Computed properties of Hf3ZrGaSi (C2)

This crystal was built from Zr4GaSi (I422; itself a constructed crystal) by replacing 75% of the Zr by Hf in an ordered pattern.

Structure relaxed by r2SCAN in a DFT program. Relaxed separately: the hybrid HISS, PBEsol and the machine-learned potential PET-MAD-S 1.6.

Computing times, on virtual CPUs of a shared AMD EPYC server
Method | k-points | One run
r2SCAN | 9×9×9 | 4.4 min on 1 CPU
PBEsol | 9×9×9 | 2.6 min on 1 CPU
r2SCAN+SOC | 9×9×9 | 3 min on 4 CPUs
HISS | 7×7×7 | 2.4 min on 6 CPUs
PET-MAD-S 1.6 | n/a | under 1 s on 1 CPU
One run is the wall time to compute the 6-atom cell from scratch, at fixed geometry with those k-points, plus any analysis of its bands, orbitals and charges, which differs between methods.

HISS tends to make a metal's bands too wide and its moments too large, so a GGA is often nearer to measurement. HISS is a doubly range-separated hybrid on PBE, with exact exchange only at middle range. The density of states is a broadened average over interpolated bands, and can be 20% or more from the value at the Fermi level itself.

Property | Method and value
Formation energy (eV/atom) | r2SCAN gives −0.640, PBEsol gives −0.630, PET-MAD-S 1.6 gives −0.642
Volume per atom (Å³) | r2SCAN gives 19.28, HISS gives 19.36, PBEsol gives 18.81, PET-MAD-S 1.6 gives 19.28
Bulk modulus (GPa) | r2SCAN gives 131, PBEsol gives 133, PET-MAD-S 1.6 gives 109
Density of states within 0.4 eV of E_F (states/eV per atom) | r2SCAN gives 0.71, HISS gives 0.49, PBEsol gives 0.78
Shear modulus (GPa) | r2SCAN gives 85, PBEsol gives 81, PET-MAD-S 1.6 gives 73
Debye temperature from elasticity (K) | r2SCAN gives 352, PBEsol gives 343, PET-MAD-S 1.6 gives 326

It has no band gap in r2SCAN. It has none in HISS either.

At 0 K, PBEsol finds no imaginary vibration at the zone centre. Its r2SCAN energy of mixing from Zr4GaSi and Hf4GaSi in the I422 structure is +3 meV/atom.

Monoclinic, C2 (No. 5), with a = 5.260 Å, b = 9.357 Å, c = 5.385 Å, β = 119.2°
Si 2a (0, 0.500, 0)
Ga 2a (0, 0.000, 0)
Zr 2b (0, 0.595, 1/2)
Hf 4c (0.156, 0.250, 0.812), 2b (0, 0.905, 1/2)